Relaxed point defects in TiSi8N16Ge3 (Pm)

Each is one defect in a periodic cell, named by the atoms that it adds and removes. Nearby atoms may have rearranged, and its site needn't be the most stable one. Unless it was free, the lattice is the bulk crystal's, which may come from another functional.

N in place of one Ti atom (Ge12N65Si32Ti3, charge -4, atomic moments summing to 0.7 μB), loosely relaxed in r2SCAN:
112
Lattice="3.9092 5.9334 -6.6983 3.9092 -5.9334 -6.6983 -11.77 0 -6.7018" pbc="T T T"
Si -3.632 -0.038 -17.285
N -5.878 1.376 -16.247
N -3.792 -0.068 -15.666
N -1.009 -0.004 -15.306
Ti -5.666 -2.781 -14.957
Si 2.324 -0.013 -14.945
Ti -5.611 2.777 -14.934
Si 5.331 0.004 -14.559
Si -2.563 -2.961 -14.51
Si -2.629 -0.012 -14.54
Si -2.539 2.961 -14.508
N -2.536 -1.499 -13.565
N -2.546 1.486 -13.575
N 2.485 -0.016 -13.223
N -5.421 -2.95 -13.027
N -5.367 0.002 -13.021
N -5.37 2.929 -13.022
Si 2.503 -1.493 -12.292
Si 2.508 1.466 -12.309
Si -5.386 -4.433 -12.157
Si -5.372 -1.417 -12.192
Si -5.364 1.406 -12.174
Si -5.366 4.414 -12.155
Si -2.373 -1.494 -11.859
Si -2.379 1.476 -11.864
Si -2.368 -4.455 -11.845
Ge 5.594 -1.497 -11.812
Si -2.364 4.446 -11.844
N 6.697 -0.074 -11.604
Ge 5.638 1.438 -11.599
N -1.543 -2.979 -11.401
N 1.04 -1.497 -11.369
N -1.557 -0.006 -11.411
N -1.545 2.962 -11.416
N 1.056 1.47 -11.349
N -3.946 -4.469 -11.162
N -3.933 -1.523 -11.156
N 3.821 -1.491 -11.209
N 3.79 1.46 -11.193
N -3.937 4.457 -11.155
N -6.749 -4.458 -11.109
N -6.731 -1.473 -11.077
N -6.756 1.476 -11.093
N -3.93 1.502 -11.141
N -6.734 4.406 -11.127
Ge 0.186 -2.978 -10.729
Ge 0.169 -0.014 -10.746
Ge 0.178 2.955 -10.745
Si -7.517 -2.963 -10.623
Si -7.532 -0.005 -10.617
Si -7.536 2.955 -10.613
Si 3.569 -1.505 -9.479
Si 3.361 1.444 -9.531
Ge -4.135 -4.47 -9.321
Ge -4.137 -1.495 -9.348
Ge -4.143 1.48 -9.336
Ge -4.144 4.455 -9.317
N 2.609 -0.056 -9.085
N 2.647 2.975 -9.054
N 2.704 -3.002 -9.021
N -0.008 -2.97 -8.894
N -7.702 -2.895 -8.933
N 5.087 -1.484 -8.856
N -7.756 0.011 -8.913
N -0.054 -0.005 -8.907
N -7.743 2.938 -8.929
N -0.041 2.934 -8.911
N 0.011 5.919 -8.896
N -10.533 -1.56 -8.76
N -2.372 -4.458 -8.684
N -4.941 -2.976 -8.667
N -4.976 -0.01 -8.697
N -10.536 1.503 -8.746
N 4.835 1.48 -8.707
N -4.967 2.961 -8.679
N -2.383 4.435 -8.677
N -2.406 -1.492 -8.646
N -2.419 1.467 -8.63
Ti -9.565 -0.016 -8.251
Si -1.595 -2.972 -8.236
Si -1.622 -0.012 -8.217
Si -1.616 2.948 -8.229
Si 1.404 -3.017 -7.873
Si 1.354 -0.033 -7.917
Si 1.359 2.963 -7.906
Si -6.459 -0.003 -7.805
N 1.422 -1.495 -6.99
N 1.442 1.461 -6.994
N 1.413 4.419 -6.984
N 1.426 -4.467 -6.922
N -6.446 -1.48 -6.864
N -6.453 1.478 -6.869
N -1.409 -2.974 -6.51
N -1.384 -0.014 -6.492
N -1.401 2.947 -6.506
N -9.312 -0.013 -6.349
Si -1.382 -1.502 -5.57
Si -1.388 1.472 -5.567
Ge 1.702 -1.507 -5.146
Ge 1.683 1.469 -5.127
N 2.74 -2.942 -4.796
N -5.448 -0.005 -4.703
N -2.844 -1.495 -4.647
N 2.616 -0.013 -4.604
N -2.845 1.471 -4.646
N 2.635 2.941 -4.645
N -0.051 -1.512 -4.474
N -0.062 1.466 -4.471
Ge -3.715 -0.011 -4.031
Si -0.322 -1.515 -2.753
Si -0.318 1.48 -2.744
N -1.143 -0.019 -2.281

N in place of one Ti atom (Ge12N65Si32Ti3, charge -6, atomic moments summing to 0.7 μB), loosely relaxed in r2SCAN:
112
Lattice="3.9092 5.9334 -6.6983 3.9092 -5.9334 -6.6983 -11.77 0 -6.7018" pbc="T T T"
N -4.688 0.106 -18.744
Si -3.504 0.013 -17.528
N -4.848 -1.259 -16.386
N -3.961 -0.155 -15.872
N 3.89 0.028 -15.579
N -1.179 -0.006 -15.433
Ti -5.68 -2.591 -14.966
Ti -5.679 2.846 -15.008
Si 2.309 0.007 -14.902
Si -2.772 -0.079 -14.584
Si -2.526 -3.04 -14.497
Si 5.317 0.003 -14.546
Si -2.58 2.935 -14.535
N -2.583 -1.524 -13.593
N -2.609 1.434 -13.633
N 2.507 0.007 -13.179
N -5.357 2.949 -13.085
N -5.307 -2.922 -13.044
N -5.28 0.012 -13.026
Si 2.493 1.504 -12.267
Si -5.29 -4.386 -12.188
Si 2.595 -1.463 -12.21
Si -5.372 -1.411 -12.199
Si -5.417 1.441 -12.197
Si -5.296 4.42 -12.205
Si -2.39 -1.504 -11.871
Si -2.401 1.455 -11.903
Si -2.327 4.43 -11.871
Si -2.318 -4.48 -11.829
Ge 5.62 1.348 -11.807
Ge 5.765 -1.212 -11.489
N -1.532 2.933 -11.469
N -1.526 -2.971 -11.426
N 1.055 -1.472 -11.362
N -1.568 -0.018 -11.437
N 0.995 1.483 -11.392
N -3.943 1.53 -11.165
N 3.757 1.604 -11.181
N -3.884 4.451 -11.178
N -3.887 -4.474 -11.15
N -6.605 -4.373 -11.074
N -6.778 -1.456 -11.135
N -3.938 -1.524 -11.143
N 3.846 -1.472 -11.054
N -6.797 1.535 -11.133
N -6.581 4.43 -11.104
Si -7.535 -2.956 -10.659
Ge 0.203 -2.952 -10.723
Ge 0.165 -0.003 -10.743
Si -7.552 0.054 -10.661
Ge 0.172 2.958 -10.722
Si -7.641 3.142 -10.499
Si 3.55 1.524 -9.475
Si 3.47 -1.445 -9.359
Ge -4.14 1.497 -9.358
Ge -4.175 4.467 -9.352
Ge -4.185 -4.473 -9.333
Ge -4.157 -1.485 -9.345
N 2.566 -2.987 -9.103
N 2.606 0.081 -9.072
N -7.726 -3.027 -8.972
N 2.693 3.027 -8.995
N -0.084 -2.939 -8.902
N -7.754 -0.08 -8.948
N -0.068 0.01 -8.904
N -7.645 2.666 -8.868
N -0.045 2.984 -8.892
N 5.073 1.517 -8.827
N -10.551 1.611 -8.777
N -4.963 -2.97 -8.663
N -10.547 -1.437 -8.749
N -4.987 0.007 -8.721
N -2.439 -4.458 -8.632
N -2.438 -1.465 -8.635
N -2.416 1.497 -8.629
N -4.905 2.972 -8.626
N -2.423 4.473 -8.647
Ti -9.563 0.104 -8.28
Si -1.652 -2.957 -8.221
N 4.637 -1.598 -8.229
Si -1.631 0.011 -8.211
Si -1.62 2.989 -8.201
Si 1.338 -2.969 -7.906
Si 1.358 0.048 -7.913
Si 1.382 3.054 -7.861
Si -6.475 -0.015 -7.83
N 1.358 -4.414 -6.986
N 1.401 -1.458 -6.997
N 1.391 1.519 -6.988
N -6.448 -1.503 -6.891
N 1.372 4.487 -6.931
N -6.386 1.424 -6.834
N -1.449 -2.944 -6.508
N -1.415 0.008 -6.489
N -1.397 2.988 -6.477
N -9.253 0.028 -6.363
Si -1.391 -1.48 -5.558
Si -1.391 1.5 -5.561
Ge 1.678 -1.495 -5.129
Ge 1.667 1.551 -5.133
N -5.415 -0.034 -4.698
N -2.869 1.483 -4.665
N 2.623 3.003 -4.697
N 2.617 -2.986 -4.641
N -2.848 -1.489 -4.628
N 2.582 0.025 -4.622
N -0.073 -1.45 -4.465
N -0.083 1.494 -4.468
Ge -3.698 -0.002 -3.998
Si -0.336 -1.453 -2.735
Si -0.348 1.545 -2.745
N -1.175 0.037 -2.297

N in place of one Si atom (Ge12N65Si31Ti4, charge +1), loosely relaxed in r2SCAN:
112
Lattice="3.9092 5.9334 -6.6983 3.9092 -5.9334 -6.6983 -11.77 0 -6.7018" pbc="T T T"
Si -3.665 -0.072 -17.33
N -3.857 0.03 -15.646
N -1.094 -0.016 -15.389
Ti -5.701 -2.914 -14.977
Si 2.332 -0.006 -14.962
Ti -5.623 3.007 -14.969
Ti -5.668 0.028 -14.941
Si 5.32 -0.001 -14.657
Si -2.597 -2.961 -14.515
Si -2.58 -0.002 -14.496
Si -2.565 2.96 -14.494
N -2.586 -1.483 -13.585
N -2.586 1.48 -13.573
N -5.485 -2.766 -13.216
N 2.519 0.002 -13.246
N -5.428 0.081 -13.045
N -5.404 3.017 -13.042
Si 2.489 -1.492 -12.335
Si 2.526 1.476 -12.316
Si -5.395 -1.441 -12.198
Si -5.389 1.517 -12.118
Si -5.349 4.402 -12.024
Si -2.411 -4.487 -11.92
Si -2.394 -1.499 -11.867
Ge 5.568 -1.484 -11.875
Ge 5.607 1.48 -11.889
N -5.353 -4.84 -11.77
Si -2.375 1.471 -11.846
Si -2.368 4.426 -11.849
N -1.637 -3.016 -11.42
N 1.02 -1.503 -11.415
N -1.574 -0.021 -11.423
N 6.567 -0.002 -11.395
N 1.072 1.47 -11.381
N -1.545 2.954 -11.434
N -4.174 -4.563 -11.176
N -3.979 -1.552 -11.18
N 3.825 -1.47 -11.248
N 3.874 1.482 -11.228
N -6.546 -4.543 -11.098
N -6.744 -1.445 -11.09
N -6.788 1.487 -11.09
N -3.959 1.492 -11.145
N -6.777 4.402 -11.086
N -3.927 4.447 -11.092
Ge 0.149 -2.986 -10.795
Ge 0.18 -0.009 -10.777
Ge 0.202 2.957 -10.778
Si -7.471 -2.94 -10.659
Si -7.597 0.006 -10.61
Si -7.611 2.937 -10.616
Si 3.547 -1.458 -9.55
Si 3.568 1.499 -9.529
Ge -4.134 -1.472 -9.338
Ge -4.134 1.482 -9.303
Ge -4.167 -4.444 -9.202
Ge -4.113 4.428 -9.248
N 2.756 -2.954 -9.067
N 2.741 0.024 -9.069
N 2.767 2.982 -9.052
N -7.726 -3.011 -8.971
N -0.011 -2.972 -8.952
N 5.112 -1.39 -8.874
N -7.844 -0.012 -8.898
N -0.002 -0.009 -8.938
N -7.789 2.977 -8.93
N 0.01 2.962 -8.941
N 5.138 1.542 -8.803
N -2.401 -4.452 -8.725
N -4.985 -2.942 -8.67
N -2.4 -1.482 -8.69
N -10.552 -1.41 -8.702
N -5.021 -0.004 -8.723
N -2.39 1.473 -8.681
N -4.996 2.954 -8.669
N -2.372 4.44 -8.672
Si -1.585 -2.958 -8.262
Si -1.579 -0.008 -8.254
Si -1.567 2.95 -8.258
Ti -9.598 0.087 -8.073
Si 1.414 -2.964 -7.967
Si 1.415 0.006 -7.952
Si 1.425 2.97 -7.951
Si -6.495 -0.016 -7.828
N 1.486 -4.447 -7.039
N 1.489 -1.487 -7.035
N 1.489 1.488 -7.028
N 1.489 4.454 -7.03
N -6.537 -1.487 -6.872
N -6.548 1.469 -6.905
N -1.373 -2.974 -6.541
N -1.363 -0.012 -6.533
N -1.379 2.954 -6.542
N -9.325 0.132 -6.049
Si -1.369 -1.491 -5.607
Si -1.401 1.475 -5.621
Ge 1.723 -1.504 -5.189
Ge 1.662 1.47 -5.178
N 2.708 -3.001 -4.677
N -2.844 -1.486 -4.693
N -5.507 0 -4.729
N 2.628 -0.005 -4.683
N -2.874 1.477 -4.712
N 2.578 2.962 -4.624
N -0.015 -1.508 -4.509
N -0.07 1.476 -4.524
Ge -3.728 -0.005 -4.087
Si -0.326 -1.466 -2.807
Si -0.361 1.481 -2.831
N -1.18 0 -2.38
N -3.917 0.006 -2.25
N 1.18 1.43 -2.07

N in place of one Si atom (Ge12N65Si31Ti4, charge -1), loosely relaxed in r2SCAN:
112
Lattice="3.9092 5.9334 -6.6983 3.9092 -5.9334 -6.6983 -11.77 0 -6.7018" pbc="T T T"
Si -3.631 -0.022 -17.286
N -3.894 0.008 -15.586
N -6.624 1.432 -15.43
N -1.084 -0.024 -15.335
Ti -5.697 -2.909 -15.133
Si 2.318 0.001 -14.977
Ti -5.631 2.932 -14.93
Ti -5.661 -0.14 -14.816
Si 5.321 -0.024 -14.651
Si -2.586 -2.967 -14.485
Si -2.578 -0.004 -14.471
Si -2.557 2.958 -14.495
N -2.578 -1.485 -13.558
N -5.51 -2.301 -13.503
N -2.586 1.487 -13.55
N 2.507 0.002 -13.256
N -5.411 0.198 -12.956
N -5.423 3.066 -13.01
Si 2.463 -1.499 -12.369
Si 2.543 1.465 -12.305
Si -5.385 -1.325 -12.165
Si -5.375 1.609 -12.063
N -5.385 -4.627 -11.966
Si -5.371 4.489 -12.028
Si -2.488 -4.475 -11.864
Ge 5.636 1.471 -11.886
Si -2.4 -1.495 -11.845
Ge 5.571 -1.477 -11.831
Si -2.378 1.486 -11.827
Si -2.382 4.439 -11.831
N -1.636 -3.005 -11.402
N 1.01 -1.508 -11.425
N -1.575 -0.009 -11.404
N 6.611 -0.002 -11.428
N 1.082 1.464 -11.374
N -1.538 2.965 -11.415
N 3.79 -1.49 -11.301
N -4.112 -4.563 -11.177
N -3.981 -1.502 -11.165
N 3.894 1.459 -11.214
N -6.738 -1.453 -11.076
N -6.781 1.504 -11.057
N -3.943 1.54 -11.102
N -3.94 4.435 -11.089
N -6.561 -4.524 -11.035
N -6.768 4.428 -11.033
Ge 0.135 -2.992 -10.797
Ge 0.179 -0.012 -10.777
Ge 0.21 2.955 -10.777
Si -7.452 -2.983 -10.656
Si -7.579 0.006 -10.587
Si -7.583 2.96 -10.599
Si 3.546 -1.484 -9.603
Si 3.613 1.457 -9.5
Ge -4.194 -4.478 -9.324
Ge -4.144 -1.491 -9.325
Ge -4.127 1.479 -9.271
Ge -4.127 4.431 -9.253
N 2.753 -2.971 -9.072
N 5.164 -1.409 -9.143
N 2.747 -0.014 -9.067
N -7.734 -3.01 -8.957
N 2.782 2.945 -9.048
N -0.014 -2.978 -8.949
N -7.825 -0.015 -8.883
N 0.008 -0.022 -8.933
N -7.749 2.956 -8.926
N 0.025 2.952 -8.936
N -2.417 -4.457 -8.726
N -4.974 -2.97 -8.665
N -10.541 -1.485 -8.706
N -2.399 -1.492 -8.676
N -5.005 -0.01 -8.689
N -2.37 1.459 -8.68
N -2.37 4.432 -8.676
N -4.97 2.952 -8.618
Si -1.599 -2.982 -8.262
Si -1.562 2.944 -8.269
Si -1.573 -0.022 -8.25
Ti -9.59 0.045 -8.054
Si 1.413 -2.977 -7.967
Si 1.427 -0.015 -7.949
Si 1.442 2.956 -7.944
Si -6.492 -0.008 -7.798
N 1.485 -4.46 -7.041
N 1.492 -1.502 -7.025
N 1.502 1.469 -7.023
N 1.5 4.435 -7.016
N -6.519 -1.492 -6.86
N -6.54 1.473 -6.878
N -1.396 2.938 -6.552
N -1.363 -2.986 -6.533
N -1.355 -0.02 -6.527
N -9.357 0.118 -6.114
Si -1.362 -1.501 -5.601
Si -1.398 1.469 -5.615
Ge 1.73 -1.513 -5.171
Ge 1.677 1.464 -5.168
N 2.706 -2.997 -4.671
N -2.838 -1.488 -4.691
N -5.504 0.006 -4.72
N 2.643 -0.009 -4.676
N -2.867 1.473 -4.701
N 2.589 2.953 -4.601
N -0.014 -1.515 -4.505
N -0.063 1.468 -4.518
Ge -3.741 -0.01 -4.092
Si -0.305 -1.499 -2.794
Si -0.356 1.452 -2.815
N -1.181 -0.034 -2.379
N -3.916 -0.006 -2.248
N 1.154 1.394 -2.031

N in place of one Si atom (Ge12N65Si31Ti4, charge -3), loosely relaxed in r2SCAN:
112
Lattice="3.9092 5.9334 -6.6983 3.9092 -5.9334 -6.6983 -11.77 0 -6.7018" pbc="T T T"
Si -3.717 0.025 -17.214
N -1.203 0.068 -15.607
N -3.956 -0.041 -15.505
N -6.666 1.251 -15.371
Si 2.281 0.083 -14.951
Ti -5.71 2.776 -14.849
Ti -5.561 -3.2 -14.734
Ti -5.669 -0.373 -14.712
Si 5.305 -0.059 -14.616
Si -2.463 -2.924 -14.537
Si -2.55 0.03 -14.518
Si -2.555 3.009 -14.532
N -2.421 -1.437 -13.585
N -2.535 1.527 -13.584
N -5.362 -2.07 -13.428
N 2.524 0.008 -13.206
N -5.474 3.081 -12.964
N -5.013 -4.62 -12.883
N -5.445 0.275 -12.895
Si 2.487 -1.476 -12.304
Si 2.527 1.477 -12.273
Si -5.406 4.535 -12.062
Si -2.375 -4.429 -11.952
Si -5.37 -1.206 -12.048
Si -5.385 1.668 -12.018
Si -2.357 -1.454 -11.864
Si -2.359 1.529 -11.857
Si -2.354 4.489 -11.865
N -4.115 -4.443 -11.769
Ge 5.566 -1.503 -11.8
Ge 5.591 1.462 -11.839
N -1.598 -2.956 -11.397
N 1.022 -1.489 -11.381
N -1.558 0.039 -11.396
N -1.537 3.004 -11.405
N 6.534 -0.011 -11.348
N 1.072 1.484 -11.332
N 3.808 -1.503 -11.218
N -3.923 -1.437 -11.153
N 3.861 1.457 -11.166
N -3.929 4.537 -11.162
N -6.783 -1.437 -11.064
N -3.912 1.602 -11.123
N -6.784 1.554 -11.021
N -6.802 4.498 -11.028
N -6.799 -4.431 -10.833
Ge 0.151 -2.971 -10.738
Ge 0.182 0.004 -10.743
Ge 0.196 2.974 -10.736
Si -7.582 -2.931 -10.557
Si -7.553 0.049 -10.578
Si -7.591 3.009 -10.55
Ge -5.036 -4.423 -10.103
Si 3.603 -1.601 -9.504
Si 3.603 1.372 -9.449
Ge -4.081 -1.532 -9.325
Ge -4.076 1.52 -9.298
Ge -4.09 4.556 -9.328
N 2.732 -3.055 -9.027
N 5.183 -1.748 -8.966
N 2.755 -0.112 -9.021
N 2.739 2.867 -9.021
N -5.117 -2.967 -8.926
N -0.006 -2.951 -8.904
N -7.701 0.041 -8.895
N 0.007 -0.014 -8.899
N -7.723 2.967 -8.868
N 0.005 2.96 -8.896
N -0.009 5.905 -8.905
N -7.855 -2.869 -8.848
N -4.916 -0.005 -8.769
N -4.92 3.036 -8.755
N -2.407 -4.445 -8.718
N -10.619 1.266 -8.665
N -2.382 -1.499 -8.617
N -2.354 1.483 -8.636
N -2.382 4.473 -8.634
Ti -9.518 -0.177 -8.262
Si -1.626 -3.044 -8.244
Si -1.575 -0.015 -8.212
Si -1.58 2.986 -8.221
Si 1.404 -3.014 -7.926
Si 1.428 -0.058 -7.918
Si 1.42 2.917 -7.904
Si -6.362 0.03 -7.846
N 1.468 -4.496 -6.995
N 1.487 -1.528 -6.98
N 1.489 1.427 -6.981
N -6.218 1.514 -6.963
N 1.48 4.4 -6.979
N -6.362 -1.457 -6.896
N -1.367 -2.979 -6.497
N -1.366 -0.002 -6.491
N -1.385 2.96 -6.502
N -9.285 -0.055 -6.397
Si -1.391 -1.497 -5.587
Si -1.395 1.483 -5.566
Ge 1.68 -1.506 -5.124
Ge 1.673 1.467 -5.116
N -2.849 -1.476 -4.658
N -5.472 0.037 -4.72
N -2.863 1.488 -4.66
N 2.636 2.951 -4.657
N 2.633 -2.984 -4.638
N 2.605 -0.013 -4.566
N -0.062 -1.512 -4.485
N -0.063 1.461 -4.467
Ge -3.738 0.007 -4.038
Si -0.355 -1.578 -2.781
Si -0.331 1.387 -2.745
N -1.196 -0.1 -2.341
N 1.188 -1.681 -2.067

N in place of one Si atom (Ge12N65Si31Ti4, charge -5), loosely relaxed in r2SCAN:
112
Lattice="3.9092 5.9334 -6.6983 3.9092 -5.9334 -6.6983 -11.77 0 -6.7018" pbc="T T T"
Si -3.674 0.071 -17.233
N 3.905 0.003 -15.608
N -3.91 -0.057 -15.512
N -1.068 0.049 -15.352
N -6.647 1.28 -15.356
Si 2.302 0.034 -14.946
Ti -5.684 2.813 -14.864
Ti -5.696 -3.318 -14.76
Ti -5.63 -0.429 -14.715
Si 5.323 -0.048 -14.612
Si -2.58 -2.952 -14.481
Si -2.561 0.026 -14.479
Si -2.563 3.006 -14.494
N -5.575 -4.806 -13.641
N -5.45 -2.072 -13.484
N -2.512 -1.454 -13.545
N -2.561 1.524 -13.542
N 2.514 0.009 -13.216
N -5.466 3.079 -12.965
N -5.426 0.269 -12.888
Si 2.48 -1.483 -12.323
Si 2.542 1.484 -12.269
Si -5.367 -1.244 -12.087
Si -5.436 4.57 -12.095
Si -5.39 1.667 -12.029
Si -2.429 -4.416 -11.82
Si -2.37 -1.454 -11.835
Ge 5.572 -1.509 -11.802
Si -2.376 1.531 -11.825
Ge 5.626 1.459 -11.822
Si -2.392 4.494 -11.829
N -1.548 -2.921 -11.404
N 1.045 -1.473 -11.365
N -1.552 0.044 -11.389
N 6.531 -0.032 -11.353
N 1.066 1.492 -11.364
N -1.544 3.009 -11.385
N -3.933 -4.386 -11.19
N 3.792 -1.525 -11.249
N 3.868 1.463 -11.167
N -3.934 -1.386 -11.131
N -3.927 1.608 -11.091
N -3.973 4.509 -11.143
N -6.843 -4.456 -10.95
N -6.73 -1.471 -11.048
N -6.765 1.554 -11.004
N -6.779 4.498 -10.996
Ge 0.157 -2.953 -10.753
Ge 0.19 0.014 -10.744
Ge 0.2 2.977 -10.738
Si -7.522 -3.009 -10.584
Si -7.507 0.015 -10.619
Si -7.592 3.016 -10.539
Ge -4.194 -4.419 -9.468
Si 3.589 -1.571 -9.526
Si 3.629 1.387 -9.432
Ge -4.132 -1.481 -9.311
Ge -4.128 1.524 -9.274
Ge -4.159 4.504 -9.314
N 2.737 -3.059 -9.04
N 5.155 -1.677 -9.019
N 2.738 -0.087 -9.036
N 2.725 2.876 -9.034
N -0.005 -2.978 -8.909
N -7.798 -2.898 -8.864
N -7.671 -0.009 -8.936
N 0.011 -0.007 -8.906
N -7.781 2.918 -8.867
N 0.009 2.961 -8.902
N -4.976 -2.945 -8.661
N -2.375 -1.495 -8.682
N -2.364 1.488 -8.687
N -2.386 4.476 -8.699
N -2.417 -4.438 -8.629
N -4.925 0.02 -8.642
N -4.967 3.01 -8.65
Ti -9.525 -0.078 -8.47
Si -1.585 -0.01 -8.27
Si -1.591 2.99 -8.281
Si -1.601 -2.985 -8.235
Si 1.417 -3.011 -7.929
Si 1.433 -0.016 -7.893
Si 1.427 2.894 -7.875
Si -6.435 0.035 -7.778
N 1.459 -4.487 -6.994
N 1.469 -1.527 -7.003
N 1.459 4.411 -6.994
N 1.469 1.433 -6.935
N -6.393 1.505 -6.86
N -6.438 -1.454 -6.849
N -9.357 -0.171 -6.563
N -1.457 -0.017 -6.552
N -1.484 2.987 -6.566
N -1.371 -2.966 -6.503
Si -1.503 1.491 -5.687
Si -1.393 -1.475 -5.597
Ge 1.701 -1.507 -5.145
Ge 1.624 1.463 -4.863
N -5.459 0.016 -4.705
N 2.686 -0.045 -4.672
N -2.914 1.491 -4.702
N 2.682 2.965 -4.738
N 2.632 -2.974 -4.639
N -2.832 -1.475 -4.643
N -0.221 1.481 -4.619
N -0.064 -1.47 -4.51
Ge -3.748 0.003 -4.056
Si -0.369 1.406 -2.91
Si -0.345 -1.576 -2.793
N 1.303 1.338 -2.733
N -1.157 -0.064 -2.321
N 1.181 -1.695 -2.114

N in place of one Si atom (Ge12N65Si31Ti4, charge -2, atomic moments summing to 0.7 μB), loosely relaxed in r2SCAN:
112
Lattice="3.9092 5.9334 -6.6983 3.9092 -5.9334 -6.6983 -11.77 0 -6.7018" pbc="T T T"
Si -3.71 0.024 -17.218
N -1.212 0.025 -15.553
N -3.972 -0.036 -15.507
N -6.663 1.346 -15.375
Ti -5.651 -2.991 -15.02
Si 2.287 0.082 -14.975
Ti -5.709 2.869 -14.85
Ti -5.704 -0.247 -14.728
Si 5.315 -0.034 -14.615
Si -2.484 -2.949 -14.512
Si -2.582 0.004 -14.49
Si -2.566 2.989 -14.501
N -2.481 -1.467 -13.571
N -2.56 1.503 -13.565
N -5.559 -2.202 -13.466
N 2.513 0.015 -13.233
N -5.427 0.207 -12.889
N -5.468 3.046 -12.949
N -4.812 -4.779 -12.78
Si 2.47 -1.477 -12.348
Si 2.527 1.474 -12.289
Si -5.411 -1.304 -12.093
Si -5.377 1.61 -12.016
Si -5.39 4.462 -11.995
Si -2.323 -4.458 -11.899
Si -2.37 -1.486 -11.852
Ge 5.599 1.475 -11.852
Ge 5.564 -1.483 -11.797
Si -2.362 1.501 -11.84
Si -2.343 4.46 -11.838
N -4.042 -4.574 -11.592
N -1.575 -2.97 -11.399
N 1.028 -1.49 -11.393
N -1.571 0.007 -11.393
N 6.561 0.005 -11.382
N -1.528 2.975 -11.404
N 3.79 -1.49 -11.27
N 1.078 1.472 -11.34
N -3.959 -1.529 -11.18
N 3.867 1.463 -11.18
N -3.918 1.559 -11.109
N -3.917 4.481 -11.123
N -6.786 -1.454 -11.036
N -6.783 1.526 -11.021
N -6.802 4.478 -11.014
N -6.756 -4.438 -10.825
Ge 0.18 -0.005 -10.751
Ge 0.173 -2.973 -10.742
Ge 0.211 2.962 -10.744
Si -7.564 0.029 -10.564
Si -7.584 2.988 -10.563
Si -7.577 -2.948 -10.545
Ge -5.012 -4.457 -9.996
Si 3.56 -1.527 -9.569
Si 3.598 1.423 -9.467
Ge -4.1 -1.544 -9.338
Ge -4.083 1.5 -9.282
Ge -4.089 4.523 -9.286
N 5.182 -1.541 -9.12
N 2.745 -2.998 -9.043
N 2.747 -0.055 -9.038
N 2.765 2.92 -9.022
N -5.108 -2.983 -8.873
N -0.001 -2.949 -8.911
N -7.739 0.026 -8.866
N 0.006 -0.017 -8.908
N -7.719 2.959 -8.88
N 0.019 2.96 -8.905
N 0.003 5.912 -8.907
N -2.411 -4.448 -8.763
N -7.849 -2.894 -8.836
N -4.94 -0.023 -8.759
N -10.562 -1.544 -8.74
N -2.352 1.473 -8.654
N -4.928 3.008 -8.714
N -2.392 -1.503 -8.646
N -2.368 4.465 -8.648
Si -1.628 -3.045 -8.266
Ti -9.543 -0.048 -8.194
Si -1.577 -0.026 -8.227
Si -1.57 2.973 -8.241
Si 1.41 -2.984 -7.934
Si 1.424 -0.031 -7.926
Si 1.433 2.947 -7.912
Si -6.376 0.01 -7.821
N 1.489 -4.466 -7.006
N 1.502 -1.504 -6.988
N 1.504 1.454 -6.994
N 1.505 4.423 -6.982
N -6.403 -1.471 -6.87
N -6.263 1.493 -6.924
N -1.366 -2.984 -6.515
N -1.363 -0.012 -6.505
N -1.394 2.952 -6.526
N -9.32 -0.054 -6.26
Si -1.377 -1.505 -5.597
Si -1.395 1.479 -5.591
Ge 1.697 -1.495 -5.134
Ge 1.676 1.473 -5.134
N -2.826 -1.49 -4.656
N -5.437 0.001 -4.714
N -2.848 1.483 -4.663
N 2.633 -2.979 -4.617
N 2.612 -0.002 -4.576
N 2.613 2.955 -4.61
N -0.044 -1.505 -4.49
N -0.063 1.472 -4.491
Ge -3.704 -0.006 -4.035
Si -0.341 -1.523 -2.787
Si -0.351 1.435 -2.781
N -1.187 -0.051 -2.35
N 1.154 1.361 -2.005
